Relaxed surfaces of PrNi3 (R-3m)

Miller indices refer to the conventional cell with roughly a = 5.0 Å, c = 24.6 Å. A slab's termination, or an adsorbate's site, needn't be the most stable one. Unless it was free, the lattice is the bulk crystal's, which may come from another functional.

A (0001) slab (36 Ni and 12 Pr atoms, net moment 8.8 μB), relaxed in r2SCAN:
48
Lattice="5.0249 0 0 0 8.7034 0 0 0 32.003" pbc="T T F"
Ni 0 8.674 8.11
Pr 2.512 1.415 8.279
Pr 0 5.821 8.353
Ni 0 1.469 9.936
Ni 1.259 3.642 9.947
Ni 3.766 3.642 9.947
Ni 2.512 5.79 9.975
Ni 1.265 7.957 9.966
Ni 3.76 7.957 9.966
Pr 2.512 1.449 11.828
Ni 0 0.014 11.917
Ni 0 2.905 11.879
Ni 2.512 4.338 11.906
Pr 0 5.804 11.858
Ni 2.512 7.25 11.9
Ni 0 1.462 13.856
Ni 1.249 3.624 13.856
Ni 3.776 3.624 13.856
Ni 2.512 5.804 13.861
Ni 1.26 7.975 13.861
Ni 3.765 7.975 13.861
Pr 2.512 1.45 15.285
Pr 0 5.803 15.294
Ni 0 2.9 16
Ni 2.512 7.254 16.003
Pr 0 0 16.718
Pr 2.512 4.351 16.709
Ni 1.252 2.179 18.142
Ni 3.772 2.179 18.142
Ni 0 4.35 18.142
Ni 1.264 6.53 18.147
Ni 3.761 6.53 18.147
Ni 2.512 8.692 18.147
Ni 2.512 1.436 20.086
Ni 0 2.904 20.103
Pr 2.512 4.35 20.145
Ni 0 5.816 20.097
Ni 2.512 7.249 20.124
Pr 0 0.002 20.175
Ni 1.247 2.197 22.037
Ni 3.778 2.197 22.037
Ni 0 4.364 22.028
Ni 1.253 6.512 22.056
Ni 3.771 6.512 22.056
Ni 2.512 8.685 22.067
Pr 2.512 4.333 23.65
Pr 0 0.036 23.724
Ni 2.512 1.48 23.893

A (0001) slab (18 Ni and 6 Pr atoms, net moment 4.8 μB), relaxed in r2SCAN with the first 9 atoms held:
24
Lattice="5.0249 0 0 -2.5125 4.3517 0 0 0 31.3084" pbc="T T F"
Ni 0 1.455 13.855
Ni -1.252 3.624 13.855
Ni 1.252 3.624 13.855
Pr 2.512 1.451 15.307
Ni 0 2.901 16.001
Pr 0 0 16.696
Ni -1.252 2.178 18.148
Ni 1.252 2.178 18.148
Ni 0 4.347 18.148
Ni 0 0 8.106
Pr 2.512 1.451 8.191
Ni 0 1.459 9.952
Ni -1.249 3.622 9.952
Ni 1.249 3.622 9.952
Pr 2.512 1.451 11.823
Ni 0 0 11.915
Ni 0 2.901 11.888
Pr 0 0 20.137
Ni 2.512 1.451 20.1
Ni 0 2.901 20.116
Ni 2.512 0.001 22.045
Ni 1.257 2.175 22.045
Ni 3.768 2.175 22.045
Pr 0 0 23.574

A (01-15) slab (72 Ni and 24 Pr atoms, net moment 14.5 μB), relaxed in r2SCAN:
96
Lattice="5.0249 0 0 0 21.9269 0 0 0 28.6134" pbc="T T F"
Pr 0 21.405 7.908
Ni 1.233 8.224 8.337
Ni 3.792 8.224 8.337
Pr 2.512 11.417 8.337
Pr 0 5.71 8.35
Ni 1.311 18.806 8.45
Ni 3.714 18.806 8.45
Pr 2.512 15.953 8.834
Ni 2.512 20.816 9.043
Ni 0 10.131 9.055
Ni 2.512 1.385 9.186
Ni 0 12.589 9.318
Ni 2.512 4.14 9.418
Ni 0 15.009 9.587
Ni 2.512 6.66 9.688
Pr 0 2.593 9.792
Ni 0 17.431 9.87
Ni 2.512 9.149 10.056
Ni 0 19.894 10.138
Ni 1.213 0.016 10.732
Ni 3.812 0.016 10.732
Ni 1.279 11.087 10.862
Ni 3.746 11.087 10.862
Pr 0 8.083 11.05
Pr 2.512 18.89 11.142
Ni 1.224 5.233 11.211
Ni 3.801 5.233 11.211
Ni 1.282 16.15 11.485
Ni 3.742 16.15 11.485
Pr 0 13.61 11.83
Pr 2.512 2.661 11.912
Ni 2.512 7.153 12.095
Ni 0 18.091 12.251
Ni 2.512 9.584 12.41
Ni 0 20.525 12.443
Ni 0 1.197 12.601
Ni 2.512 12.19 12.734
Ni 0 3.73 12.873
Ni 0 6.134 13.148
Ni 2.512 14.693 13.092
Pr 0 10.672 13.342
Pr 2.512 21.596 13.295
Ni 2.512 17.078 13.366
Ni 1.261 8.096 13.975
Ni 3.764 8.096 13.975
Ni 1.26 19.064 14.089
Ni 3.765 19.064 14.089
Pr 2.512 5.256 14.236
Pr 0 16.119 14.377
Ni 1.252 2.311 14.525
Ni 3.773 2.311 14.525
Ni 1.252 13.279 14.638
Ni 3.773 13.279 14.638
Ni 0 4.297 15.247
Pr 2.512 10.703 15.271
Pr 0 21.706 15.319
Ni 0 6.682 15.521
Ni 2.512 15.241 15.465
Ni 2.512 17.645 15.74
Ni 0 9.185 15.879
Ni 2.512 20.177 16.013
Ni 2.512 0.85 16.17
Ni 0 11.791 16.203
Ni 2.512 3.284 16.362
Ni 0 14.222 16.519
Pr 0 18.714 16.701
Pr 2.512 7.765 16.783
Ni 1.23 5.225 17.129
Ni 3.795 5.225 17.129
Ni 1.289 16.142 17.403
Ni 3.736 16.142 17.403
Pr 0 2.484 17.471
Pr 2.512 13.292 17.563
Ni 1.233 10.288 17.751
Ni 3.792 10.288 17.751
Ni 1.3 21.359 17.882
Ni 3.725 21.359 17.882
Ni 2.512 1.481 18.475
Ni 0 12.226 18.558
Ni 2.512 3.944 18.743
Pr 2.512 18.782 18.821
Ni 0 14.715 18.925
Ni 2.512 6.366 19.026
Ni 0 17.235 19.196
Ni 2.512 8.785 19.296
Ni 0 19.989 19.427
Ni 0 0.559 19.57
Ni 2.512 11.244 19.558
Pr 0 5.422 19.78
Ni 1.201 2.569 20.164
Ni 3.824 2.569 20.164
Pr 0 9.958 20.277
Ni 1.28 13.151 20.277
Ni 3.745 13.151 20.277
Pr 2.512 15.665 20.263
Pr 2.512 21.897 20.705

A (10-11) slab (54 Ni and 18 Pr atoms, net moment 12.1 μB), relaxed in r2SCAN:
72
Lattice="8.7184 0 0 2.8962 9.6235 0 0 0 28.4166" pbc="T T F"
Pr 3.062 9.57 8.063
Pr 5.234 1.038 8.155
Pr 7.008 5.771 8.2
Ni 7.56 2.794 8.342
Ni 9.108 7.937 8.338
Ni 1.015 2.436 9.326
Ni 2.408 7.037 9.336
Ni 2.586 0.549 9.647
Ni 4.093 5.332 9.63
Ni 4.782 7.736 9.622
Ni 3.342 2.927 9.659
Ni 5.779 3.502 9.817
Ni 7.204 8.333 9.813
Ni 8.228 4.101 10.237
Ni 8.937 6.481 10.231
Ni 7.547 1.628 10.308
Ni 1.837 4.706 10.323
Ni 9.727 8.92 10.303
Ni 3.362 9.468 10.717
Pr 4.7 1.206 11.445
Pr 6.13 6.03 11.422
Ni 3.989 4.052 11.712
Ni 5.494 8.839 11.736
Pr 1.471 2.225 12.078
Pr 2.898 6.95 12.064
Ni 9.087 5.136 12.357
Ni 7.581 0.343 12.454
Pr 6.932 3.177 12.661
Pr 8.388 7.956 12.657
Ni 2.441 4.516 13.547
Ni 3.878 9.322 13.485
Ni 3.304 0.32 13.865
Ni 4.032 2.718 13.857
Ni 4.767 5.135 13.87
Ni 5.481 7.527 13.878
Ni 5.807 0.876 14.208
Ni 7.255 5.688 14.208
Ni 9.03 3.849 14.539
Ni 9.744 6.241 14.547
Ni 8.311 1.432 14.552
Ni 10.479 8.658 14.56
Ni 1.915 2.054 14.932
Ni 3.352 6.86 14.87
Pr 6.122 3.42 15.76
Pr 7.579 8.199 15.756
Ni 4.033 1.41 15.962
Ni 5.423 6.239 16.06
Pr 4.321 9.151 16.338
Pr 2.895 4.425 16.353
Ni 9.017 2.536 16.68
Ni 10.522 7.323 16.705
Pr 6.914 0.546 16.971
Pr 8.381 5.345 16.995
Ni 2.43 1.908 17.7
Ni 4.068 0.124 18.108
Ni 4.783 2.456 18.114
Ni 3.956 6.669 18.094
Ni 5.574 4.895 18.186
Ni 6.283 7.275 18.18
Ni 7.306 3.043 18.603
Ni 8.732 7.874 18.6
Ni 9.028 1.203 18.769
Ni 9.729 3.64 18.794
Ni 10.417 6.044 18.787
Ni 11.169 8.449 18.758
Ni 3.384 4.338 19.08
Ni 4.778 8.939 19.09
Ni 5.403 3.439 20.079
Ni 6.951 8.582 20.075
Pr 7.502 5.604 20.217
Pr 6.38 0.714 20.262
Pr 2.73 1.806 20.354
